Relaxed structures from a DFT study of the etch step SF4(g) → F (on 1 Ge) + SF3 (on 1 Ge) (SF4 breaking its S-F bond) on bare Ge(100), with buckled dimers (p(2×2))

They can include metastable forms, forms that only their symmetry keeps from distorting, and reference structures, such as a clean host or a free molecule. Many lattices were held, and may come from another functional. Learned potentials proposed many of the starting structures, and made any amorphous part.

A slab (4 F, 56 Ge, 16 H and 1 S atoms), relaxed in r2SCAN+rVV10 with the first 32 atoms held:
77
Lattice="11.3135 0 0 0 11.3135 0 0 0 27.5" pbc="T T F"
H 3.683 0.842 6.007
H 9.322 0.855 6
H 4.815 1.974 6.007
H 10.459 1.992 6
H 0.855 3.665 6
H 6.498 3.683 6.007
H 1.992 4.802 6
H 7.63 4.815 6.007
H 3.665 6.511 6
H 9.34 6.498 6.007
H 4.802 7.649 6
H 10.472 7.63 6.007
H 0.842 9.34 6.007
H 6.511 9.322 6
H 1.974 10.472 6.007
H 7.649 10.459 6
Ge 2.828 0 6.938
Ge 8.485 0 6.938
Ge 0 2.828 6.938
Ge 5.657 2.828 6.938
Ge 2.828 5.657 6.938
Ge 8.485 5.657 6.938
Ge 0 8.485 6.938
Ge 5.657 8.485 6.938
Ge 1.414 1.414 8.352
Ge 7.071 1.414 8.352
Ge 4.243 4.243 8.352
Ge 9.899 4.243 8.352
Ge 1.414 7.071 8.352
Ge 7.071 7.071 8.352
Ge 4.243 9.899 8.352
Ge 9.899 9.899 8.352
Ge 0.003 0.002 9.775
Ge 8.522 2.792 9.766
Ge 2.784 2.871 9.758
Ge 0.011 5.648 9.76
Ge 5.639 5.679 9.76
Ge 2.871 8.442 9.774
Ge 8.445 8.521 9.76
Ge 5.665 11.301 9.759
Ge 4.221 1.433 11.079
Ge 7.083 4.242 11.079
Ge 9.885 7.089 11.088
Ge 1.452 9.878 11.127
Ge 9.922 1.398 11.263
Ge 1.403 4.27 11.261
Ge 4.261 7.055 11.288
Ge 7.043 9.904 11.256
Ge 5.61 2.874 12.437
Ge 2.846 0.024 12.521
Ge 8.463 5.686 12.465
Ge 11.3 8.486 12.504
Ge 0.033 2.811 12.714
Ge 2.828 5.645 12.747
Ge 8.503 11.281 12.695
Ge 5.666 8.488 12.753
Ge 6.976 1.453 13.931
Ge 9.865 4.306 14.008
Ge 1.57 1.461 14.12
Ge 4.206 4.067 14.075
Ge 7.242 7.095 14.071
Ge 1.457 7.227 14.092
Ge 9.854 9.749 14.107
Ge 4.094 9.856 14.118
Ge 4.893 0.698 14.949
Ge 10.615 6.44 14.915
Ge 0.686 10.628 14.876
Ge 7.883 3.393 15.108
Ge 6.112 5.192 15.157
Ge 8.868 8.078 15.738
Ge 2.378 8.927 15.715
Ge 3.236 2.448 15.77
F 8.977 1.104 16.868
F 5.813 5.507 16.867
F 9.972 3.168 17.114
F 6.786 1.782 17.183
S 8.37 2.543 17.241

A slab (4 F, 56 Ge, 16 H and 1 S atoms), relaxed in r2SCAN+rVV10 with the first 32 atoms held:
77
Lattice="11.3135 0 0 0 11.3135 0 0 0 27.5" pbc="T T F"
H 3.683 0.842 6.007
H 9.322 0.855 6
H 4.815 1.974 6.007
H 10.459 1.992 6
H 0.855 3.665 6
H 6.498 3.683 6.007
H 1.992 4.802 6
H 7.63 4.815 6.007
H 3.665 6.511 6
H 9.34 6.498 6.007
H 4.802 7.649 6
H 10.472 7.63 6.007
H 0.842 9.34 6.007
H 6.511 9.322 6
H 1.974 10.472 6.007
H 7.649 10.459 6
Ge 2.828 0 6.938
Ge 8.485 0 6.938
Ge 0 2.828 6.938
Ge 5.657 2.828 6.938
Ge 2.828 5.657 6.938
Ge 8.485 5.657 6.938
Ge 0 8.485 6.938
Ge 5.657 8.485 6.938
Ge 1.414 1.414 8.352
Ge 7.071 1.414 8.352
Ge 4.243 4.243 8.352
Ge 9.899 4.243 8.352
Ge 1.414 7.071 8.352
Ge 7.071 7.071 8.352
Ge 4.243 9.899 8.352
Ge 9.899 9.899 8.352
Ge 11.305 0.006 9.762
Ge 8.532 2.783 9.763
Ge 2.784 2.873 9.766
Ge 0.013 5.644 9.761
Ge 5.651 5.665 9.763
Ge 2.872 8.441 9.762
Ge 8.439 8.531 9.764
Ge 5.66 11.31 9.768
Ge 4.215 1.441 11.102
Ge 7.092 4.216 11.088
Ge 9.879 7.088 11.079
Ge 1.437 9.878 11.088
Ge 9.922 1.392 11.267
Ge 1.393 4.262 11.275
Ge 4.262 7.049 11.265
Ge 7.046 9.924 11.27
Ge 5.665 2.828 12.491
Ge 8.489 5.657 12.472
Ge 11.31 8.478 12.471
Ge 2.824 11.307 12.49
Ge 8.477 0.014 12.728
Ge 0.003 2.821 12.737
Ge 2.835 5.653 12.733
Ge 5.641 8.494 12.725
Ge 7.188 7.084 14.04
Ge 9.889 9.781 14.043
Ge 1.568 1.448 14.092
Ge 7.107 1.572 14.087
Ge 4.21 4.09 14.086
Ge 9.732 4.191 14.074
Ge 1.467 7.236 14.072
Ge 4.087 9.869 14.082
Ge 4.972 0.688 14.889
Ge 6.349 4.954 14.878
Ge 10.666 6.305 14.855
Ge 0.709 10.618 14.884
Ge 8.938 8.031 15.546
Ge 3.269 2.392 15.718
Ge 8.047 3.258 15.722
Ge 2.408 8.917 15.722
S 7.118 9.808 16.723
F 5.921 8.616 16.848
F 8.274 11.05 16.776
F 6.024 10.886 17.295
F 7.582 9.403 18.166

A slab (4 F, 56 Ge, 16 H and 1 S atoms), relaxed in r2SCAN+rVV10 with the first 32 atoms held:
77
Lattice="11.3135 0 0 0 11.3135 0 0 0 27.5" pbc="T T F"
H 3.683 0.842 6.007
H 9.322 0.855 6
H 4.815 1.974 6.007
H 10.459 1.992 6
H 0.855 3.665 6
H 6.498 3.683 6.007
H 1.992 4.802 6
H 7.63 4.815 6.007
H 3.665 6.511 6
H 9.34 6.498 6.007
H 4.802 7.649 6
H 10.472 7.63 6.007
H 0.842 9.34 6.007
H 6.511 9.322 6
H 1.974 10.472 6.007
H 7.649 10.459 6
Ge 2.828 0 6.938
Ge 8.485 0 6.938
Ge 0 2.828 6.938
Ge 5.657 2.828 6.938
Ge 2.828 5.657 6.938
Ge 8.485 5.657 6.938
Ge 0 8.485 6.938
Ge 5.657 8.485 6.938
Ge 1.414 1.414 8.352
Ge 7.071 1.414 8.352
Ge 4.243 4.243 8.352
Ge 9.899 4.243 8.352
Ge 1.414 7.071 8.352
Ge 7.071 7.071 8.352
Ge 4.243 9.899 8.352
Ge 9.899 9.899 8.352
Ge 5.657 0.01 9.768
Ge 11.304 0.003 9.767
Ge 8.53 2.775 9.758
Ge 2.79 2.87 9.773
Ge 0.034 5.639 9.759
Ge 5.645 5.668 9.763
Ge 2.855 8.444 9.762
Ge 8.443 8.527 9.763
Ge 4.22 1.449 11.127
Ge 7.073 4.191 11.073
Ge 9.901 7.085 11.065
Ge 1.424 9.875 11.11
Ge 9.926 1.393 11.268
Ge 1.41 4.266 11.288
Ge 4.237 7.05 11.255
Ge 7.048 9.935 11.251
Ge 8.531 5.6 12.4
Ge 5.635 2.871 12.531
Ge 11.275 8.479 12.511
Ge 2.826 11.299 12.509
Ge 8.449 0.038 12.725
Ge 0.009 2.824 12.734
Ge 5.61 8.526 12.672
Ge 2.847 5.659 12.769
Ge 7.17 7.046 13.816
Ge 1.586 1.476 14.094
Ge 7.113 1.612 14.095
Ge 9.729 4.164 14.073
Ge 1.46 7.245 14.094
Ge 4.107 9.879 14.116
Ge 9.882 9.854 14.084
Ge 4.274 4.165 14.163
Ge 10.667 6.271 14.828
Ge 4.98 0.725 14.862
Ge 0.731 10.655 14.911
Ge 6.385 5.118 15.071
Ge 8.86 7.94 15.331
Ge 3.296 2.413 15.711
Ge 2.408 8.928 15.744
Ge 8.074 3.273 15.759
F 5.951 8.014 16.696
S 7.153 6.889 17.155
F 8.327 5.834 17.756
F 6.08 6.209 18.149
F 7.583 7.923 18.291

A slab (4 F, 56 Ge, 16 H and 1 S atoms), relaxed in r2SCAN+rVV10 with the first 32 atoms held:
77
Lattice="11.3135 0 0 0 11.3135 0 0 0 27.5" pbc="T T F"
H 3.683 0.842 6.007
H 9.322 0.855 6
H 4.815 1.974 6.007
H 10.459 1.992 6
H 0.855 3.665 6
H 6.498 3.683 6.007
H 1.992 4.802 6
H 7.63 4.815 6.007
H 3.665 6.511 6
H 9.34 6.498 6.007
H 4.802 7.649 6
H 10.472 7.63 6.007
H 0.842 9.34 6.007
H 6.511 9.322 6
H 1.974 10.472 6.007
H 7.649 10.459 6
Ge 2.828 0 6.938
Ge 8.485 0 6.938
Ge 0 2.828 6.938
Ge 5.657 2.828 6.938
Ge 2.828 5.657 6.938
Ge 8.485 5.657 6.938
Ge 0 8.485 6.938
Ge 5.657 8.485 6.938
Ge 1.414 1.414 8.352
Ge 7.071 1.414 8.352
Ge 4.243 4.243 8.352
Ge 9.899 4.243 8.352
Ge 1.414 7.071 8.352
Ge 7.071 7.071 8.352
Ge 4.243 9.899 8.352
Ge 9.899 9.899 8.352
Ge 11.308 0.006 9.767
Ge 8.528 2.78 9.761
Ge 2.782 2.877 9.765
Ge 0.013 5.651 9.758
Ge 5.645 5.667 9.763
Ge 2.871 8.44 9.765
Ge 8.437 8.533 9.764
Ge 5.662 11.311 9.767
Ge 4.225 1.452 11.098
Ge 7.102 4.229 11.08
Ge 9.895 7.106 11.078
Ge 1.451 9.886 11.096
Ge 9.918 1.388 11.268
Ge 1.387 4.265 11.27
Ge 4.258 7.048 11.273
Ge 7.037 9.92 11.27
Ge 2.843 0.009 12.493
Ge 5.681 2.837 12.491
Ge 8.506 5.665 12.453
Ge 0.006 8.498 12.487
Ge 11.303 2.83 12.726
Ge 2.818 5.659 12.74
Ge 5.644 8.483 12.736
Ge 8.471 11.311 12.729
Ge 7.213 7.066 14.025
Ge 1.531 1.427 14.065
Ge 7.101 1.559 14.09
Ge 4.168 4.054 14.075
Ge 9.729 4.199 14.065
Ge 1.434 7.221 14.091
Ge 9.824 9.731 14.079
Ge 4.082 9.856 14.1
Ge 10.6 6.339 14.843
Ge 4.954 0.684 14.872
Ge 6.32 4.945 14.866
Ge 0.646 10.607 14.853
Ge 3.233 2.361 15.694
Ge 8.04 3.264 15.709
Ge 8.885 8.005 15.667
Ge 2.351 8.942 15.71
F 5.139 7.499 16.767
F 3.599 5.882 16.999
S 5.138 5.904 17.268
F 5.002 4.363 17.866
F 5.115 6.43 18.748
